Relaxed structures from a DFT study of these cases:
- tetrakis(dimethylamido)hafnium adsorbed on a full inhibitor layer of 3-hexyne (bound by hexyne + H* → C6H11*; 2.8 per nm²) on Cu2O(100) with 5.6 bridging OH per nm² (a model of copper's native oxide)
- the reaction O-H* + Hf(NMe2)4 → O-Hf(NMe2)3* + HNMe2 (Hf(NMe2)4 = tetrakis(dimethylamido)hafnium) at a full inhibitor layer of 3-hexyne (bound by hexyne + H* → C6H11*; 2.8 per nm²) on Cu2O(100) with 5.6 bridging OH per nm² (a model of copper's native oxide)
- the reaction Hf(NMe2)4 → Hf(NMe2)3* + NMe2* (Hf(NMe2)4 = tetrakis(dimethylamido)hafnium) at a full inhibitor layer of 3-hexyne (bound by hexyne + H* → C6H11*; 2.8 per nm²) on Cu2O(100) with 5.6 bridging OH per nm² (a model of copper's native oxide)
- the reaction O-[C6H11]* + Hf(NMe2)4 → O-Hf(NMe2)3* + [C6H11]NMe2 (Hf(NMe2)4 = tetrakis(dimethylamido)hafnium) at a full inhibitor layer of 3-hexyne (bound by hexyne + H* → C6H11*; 2.8 per nm²) on Cu2O(100) with 5.6 bridging OH per nm² (a model of copper's native oxide)
- tetrakis(dimethylamido)hafnium adsorbed on a full inhibitor layer of 3-hexyne (bound by hexyne + H* → C6H11*; 2.8 per nm²), less one molecule per cell, on Cu2O(100) with 5.6 bridging OH per nm² (a model of copper's native oxide)
- the reaction O-H* + Hf(NMe2)4 → O-Hf(NMe2)3* + HNMe2 (Hf(NMe2)4 = tetrakis(dimethylamido)hafnium) at a full inhibitor layer of 3-hexyne (bound by hexyne + H* → C6H11*; 2.8 per nm²), less one molecule per cell, on Cu2O(100) with 5.6 bridging OH per nm² (a model of copper's native oxide)
- the reaction Hf(NMe2)4 → Hf(NMe2)3* + NMe2* (Hf(NMe2)4 = tetrakis(dimethylamido)hafnium) at a full inhibitor layer of 3-hexyne (bound by hexyne + H* → C6H11*; 2.8 per nm²), less one molecule per cell, on Cu2O(100) with 5.6 bridging OH per nm² (a model of copper's native oxide)
- the reaction O-[C6H11]* + Hf(NMe2)4 → O-Hf(NMe2)3* + [C6H11]NMe2 (Hf(NMe2)4 = tetrakis(dimethylamido)hafnium) at a full inhibitor layer of 3-hexyne (bound by hexyne + H* → C6H11*; 2.8 per nm²), less one molecule per cell, on Cu2O(100) with 5.6 bridging OH per nm² (a model of copper's native oxide)

They can include metastable forms and reference structures, such as a clean host or a free molecule. Learned potentials proposed many of the starting structures, and made any amorphous part.

A slab (C18Cu64H53HfN3O40), relaxed in r2SCAN+rVV10 with the first 56 atoms held:
179
Lattice="11.9648 0 0 0 11.9648 0 0 0 30" pbc="T T F"
H 2.984 0.804 6.008
H 8.967 0.816 6.012
H 5.975 3.802 6.002
H 11.955 3.81 6.005
H 2.991 6.791 6.003
H 8.97 6.787 6
H 5.982 9.79 6.003
H 11.963 9.783 6.015
O 5.976 2.989 6.521
O 11.957 2.994 6.521
O 2.989 5.976 6.522
O 8.971 5.975 6.521
O 5.98 8.975 6.521
O 11.962 8.967 6.53
O 2.984 11.954 6.526
O 8.966 11.963 6.525
Cu 1.565 0.014 7.71
Cu 4.402 0.014 7.711
Cu 7.549 0.019 7.712
Cu 10.384 0.017 7.71
Cu 1.411 3.013 7.706
Cu 4.558 3.011 7.706
Cu 7.394 3.013 7.707
Cu 10.54 3.014 7.707
Cu 1.57 6.001 7.707
Cu 4.406 5.999 7.709
Cu 7.552 5.999 7.706
Cu 10.388 6.001 7.708
Cu 1.416 8.988 7.714
Cu 4.563 8.997 7.707
Cu 7.397 8.995 7.708
Cu 10.542 8.988 7.713
O 5.975 0.001 8.656
O 2.984 2.989 8.651
O 8.967 2.991 8.653
O 5.98 5.982 8.652
O 11.962 5.983 8.652
O 2.992 8.972 8.655
O 8.968 8.971 8.656
O 11.957 11.963 8.655
Cu 2.983 1.487 9.713
Cu 5.978 1.505 9.71
Cu 8.969 1.488 9.714
Cu 11.959 1.503 9.708
Cu 2.985 4.491 9.708
Cu 5.98 4.481 9.716
Cu 8.97 4.493 9.71
Cu 11.96 4.482 9.714
Cu 2.989 7.469 9.715
Cu 5.978 7.486 9.708
Cu 8.969 7.469 9.718
Cu 11.961 7.485 9.71
Cu 2.986 10.476 9.71
Cu 5.977 10.463 9.717
Cu 8.969 10.476 9.71
Cu 11.958 10.46 9.715
O 6.009 2.988 10.778
O 11.962 2.993 10.781
O 2.894 5.985 10.772
O 9.013 5.98 10.796
O 5.948 8.972 10.79
O 11.949 8.967 10.763
O 2.971 11.962 10.829
O 9.019 11.954 10.802
Cu 1.533 2.997 11.797
Cu 10.433 2.964 11.805
Cu 7.47 5.949 11.801
Cu 4.414 5.983 11.781
Cu 7.456 8.945 11.845
Cu 4.489 0.039 11.886
Cu 7.52 0.016 11.877
Cu 10.53 0.017 11.876
Cu 1.485 0.062 11.937
Cu 4.532 2.964 11.86
Cu 7.495 2.967 11.858
Cu 1.475 5.89 11.933
Cu 10.467 5.908 11.935
Cu 10.482 8.867 11.876
Cu 1.407 9.099 11.922
Cu 4.444 9.09 11.853
O 5.92 5.956 12.802
O 6.011 0.073 12.934
O 3.024 3.041 12.881
O 8.982 2.963 12.928
O 8.952 8.809 12.899
O 2.943 9.284 12.902
O 0.007 0.012 13.029
O 0 5.88 12.989
Cu 0.045 7.74 13.513
Cu 11.8 10.135 13.56
Cu 11.791 1.738 13.731
Cu 5.919 7.529 13.735
Cu 9.093 1.355 13.839
Cu 5.923 4.397 13.801
Cu 3.092 4.634 13.789
Cu 2.8 7.669 13.766
Cu 5.959 10.428 13.822
Cu 6.164 1.627 13.924
Cu 8.746 4.532 13.861
Cu 8.75 7.254 13.875
Cu 9.214 10.351 13.859
Cu 2.427 1.801 14.074
Cu 3.355 10.512 14.254
O 11.695 3.359 14.592
Cu 11.364 5.418 14.664
O 3.05 6.169 14.819
O 6.04 8.932 14.912
O 9.199 11.826 14.952
O 6.065 3.063 15.051
O 8.3 5.894 15.088
H 7.332 5.927 15.181
O 1.675 0.767 15.384
H 11.578 3.216 15.542
H 5.304 8.914 15.539
H 10.007 11.876 15.479
H 4.182 0.499 15.566
H 6.819 3.298 15.705
C 3.67 11.548 15.893
H 1.933 3.641 15.993
H 0.761 10.251 15.961
C 2.262 11.743 15.957
H 1.993 8.065 16.119
C 2.922 6.213 16.185
H 9.354 2.382 16.33
H 4.272 4.584 16.311
H 8.189 8.903 16.332
O 10.762 5.275 16.35
H 9.788 8.141 16.486
H 5.461 10.697 16.689
C 1.324 10.835 16.713
H 7.878 1.532 16.802
C 2.371 7.281 16.779
C 3.415 4.975 16.872
H 11.743 0.37 16.966
N 7.822 3.649 17.022
C 2.333 3.898 16.98
C 8.878 8.409 17.038
C 4.415 10.809 16.994
C 8.536 2.376 17.061
H 4.023 9.793 17.128
Hf 9.108 5.382 17.268
H 1.88 10.114 17.312
H 2.736 2.984 17.422
H 1.494 4.252 17.583
N 8.284 7.237 17.649
C 0.331 11.614 17.573
H 6.008 2.881 17.823
H 6.326 8.037 17.795
H 9.163 9.161 17.793
H 3.777 5.233 17.87
C 6.771 3.644 18.038
H 0.129 8.361 17.963
H 8.966 2.168 18.054
H 6.251 4.607 18.052
H 11.588 10.935 18.051
H 4.769 0.605 18.205
H 0.073 6.618 18.176
C 2.083 7.443 18.237
C 4.374 11.558 18.325
H 0.844 0.214 18.356
H 11.253 3.556 18.351
C 7.113 7.58 18.419
C 0.577 7.526 18.51
H 2.569 8.35 18.624
H 3.35 11.644 18.697
H 2.508 6.611 18.804
H 6.679 6.695 18.895
H 7.167 3.451 19.047
N 9.818 4.868 19.14
H 4.969 11.049 19.086
H 7.345 8.302 19.219
C 10.928 3.959 19.313
H 0.374 7.674 19.574
H 11.797 4.464 19.77
H 10.671 3.112 19.97
H 8.568 6.109 20.28
C 9.393 5.408 20.41
H 10.212 5.95 20.911
H 9.065 4.617 21.104

A slab (C18Cu64H53HfN3O40), relaxed in r2SCAN+rVV10 with the first 56 atoms held:
179
Lattice="11.9648 0 0 0 11.9648 0 0 0 30" pbc="T T F"
H 2.984 0.804 6.008
H 8.967 0.816 6.012
H 5.975 3.802 6.002
H 11.955 3.81 6.005
H 2.991 6.791 6.003
H 8.97 6.787 6
H 5.982 9.79 6.003
H 11.963 9.783 6.015
O 5.976 2.989 6.521
O 11.957 2.994 6.521
O 2.989 5.976 6.522
O 8.971 5.975 6.521
O 5.98 8.975 6.521
O 11.962 8.967 6.53
O 2.984 11.954 6.526
O 8.966 11.963 6.525
Cu 1.565 0.014 7.71
Cu 4.402 0.014 7.711
Cu 7.549 0.019 7.712
Cu 10.384 0.017 7.71
Cu 1.411 3.013 7.706
Cu 4.558 3.011 7.706
Cu 7.394 3.013 7.707
Cu 10.54 3.014 7.707
Cu 1.57 6.001 7.707
Cu 4.406 5.999 7.709
Cu 7.552 5.999 7.706
Cu 10.388 6.001 7.708
Cu 1.416 8.988 7.714
Cu 4.563 8.997 7.707
Cu 7.397 8.995 7.708
Cu 10.542 8.988 7.713
O 5.975 0.001 8.656
O 2.984 2.989 8.651
O 8.967 2.991 8.653
O 5.98 5.982 8.652
O 11.962 5.983 8.652
O 2.992 8.972 8.655
O 8.968 8.971 8.656
O 11.957 11.963 8.655
Cu 2.983 1.487 9.713
Cu 5.978 1.505 9.71
Cu 8.969 1.488 9.714
Cu 11.959 1.503 9.708
Cu 2.985 4.491 9.708
Cu 5.98 4.481 9.716
Cu 8.97 4.493 9.71
Cu 11.96 4.482 9.714
Cu 2.989 7.469 9.715
Cu 5.978 7.486 9.708
Cu 8.969 7.469 9.718
Cu 11.961 7.485 9.71
Cu 2.986 10.476 9.71
Cu 5.977 10.463 9.717
Cu 8.969 10.476 9.71
Cu 11.958 10.46 9.715
O 2.987 -0.001 10.826
O 0 2.994 10.782
O 6.032 2.988 10.779
O 2.82 5.983 10.778
O 9.051 5.978 10.803
O 5.977 8.972 10.781
O 11.954 8.966 10.757
O 8.993 11.955 10.8
Cu 1.535 2.995 11.794
Cu 4.54 2.961 11.841
Cu 10.449 2.969 11.819
Cu 7.481 5.948 11.771
Cu 4.367 5.989 11.752
Cu 4.475 9.088 11.836
Cu 4.501 0.044 11.89
Cu 7.504 0.016 11.888
Cu 10.509 0.004 11.86
Cu 1.486 0.05 11.909
Cu 7.518 2.969 11.863
Cu 7.469 8.93 11.85
Cu 10.48 8.86 11.878
Cu 1.439 9.114 11.902
Cu 1.418 5.88 11.977
Cu 10.481 5.922 11.98
O 5.906 5.959 12.735
O 3.031 3.038 12.867
O 9.004 2.971 12.946
O 8.951 8.789 12.915
O 2.985 9.278 12.887
O -0.001 0.014 12.993
O 6.009 0.069 12.961
O 11.941 5.911 13.108
Cu 0.073 7.782 13.541
Cu 11.819 10.14 13.533
Cu 11.827 1.724 13.711
Cu 5.904 7.514 13.705
Cu 2.884 7.655 13.746
Cu 9.115 1.357 13.844
Cu 5.907 4.42 13.766
Cu 3.115 4.626 13.784
Cu 5.979 10.414 13.836
Cu 6.123 1.639 13.925
Cu 8.693 4.529 13.87
Cu 8.713 7.247 13.891
Cu 9.199 10.348 13.857
Cu 2.467 1.782 14.058
Cu 3.359 10.484 14.265
O 11.904 3.296 14.673
Cu 11.324 5.173 14.684
O 3.109 6.16 14.817
O 6.054 8.9 14.906
O 9.192 11.827 14.95
O 6.001 3.092 15.024
O 8.266 5.884 15.102
H 7.3 5.958 15.2
O 1.696 0.743 15.351
H 5.322 8.885 15.538
H 9.991 11.853 15.491
H 4.199 0.443 15.615
H 11.763 3.104 15.612
H 6.73 3.305 15.715
H 0.741 10.23 15.882
C 3.662 11.499 15.919
C 2.257 11.706 15.935
H 2.102 3.553 16.036
H 1.877 8.004 16.051
C 2.907 6.205 16.174
H 9.231 2.34 16.32
O 10.65 5.056 16.347
H 4.345 4.663 16.362
H 8.111 8.82 16.399
H 9.697 8.028 16.513
C 2.265 7.241 16.731
H 5.416 10.604 16.745
C 1.285 10.804 16.656
H 7.753 1.474 16.757
H 11.716 0.355 16.867
C 3.459 5.016 16.902
C 8.41 2.308 17.048
C 2.449 3.873 17.024
C 4.363 10.724 17.023
N 7.696 3.582 17.051
C 8.801 8.299 17.085
H 3.952 9.711 17.121
Hf 9.017 5.267 17.304
H 1.814 10.074 17.267
H 2.899 3.005 17.512
C 0.272 11.588 17.488
H 1.571 4.189 17.592
N 8.195 7.124 17.68
H 5.881 2.793 17.822
H 6.253 7.956 17.841
H 11.942 8.303 17.822
H 3.79 5.322 17.897
H 9.115 9.027 17.851
H 11.504 10.913 17.932
H 8.838 2.068 18.034
C 6.648 3.542 18.068
H 6.134 4.507 18.126
H 11.891 6.558 18.053
C 1.923 7.403 18.177
H 0.761 0.174 18.294
H 4.712 0.482 18.289
H 11.209 3.479 18.386
C 0.409 7.476 18.394
C 4.295 11.44 18.371
C 7.031 7.473 18.457
H 2.387 8.315 18.58
H 3.262 11.537 18.714
H 2.334 6.576 18.761
H 6.58 6.587 18.915
H 7.047 3.303 19.065
H 4.858 10.902 19.137
N 9.737 4.757 19.162
C 10.863 3.868 19.346
H 7.273 8.175 19.272
H 0.162 7.632 19.447
H 11.714 4.389 19.82
H 10.613 3.013 19.994
H 8.456 5.977 20.296
C 9.293 5.289 20.431
H 10.098 5.844 20.94
H 8.97 4.493 21.121
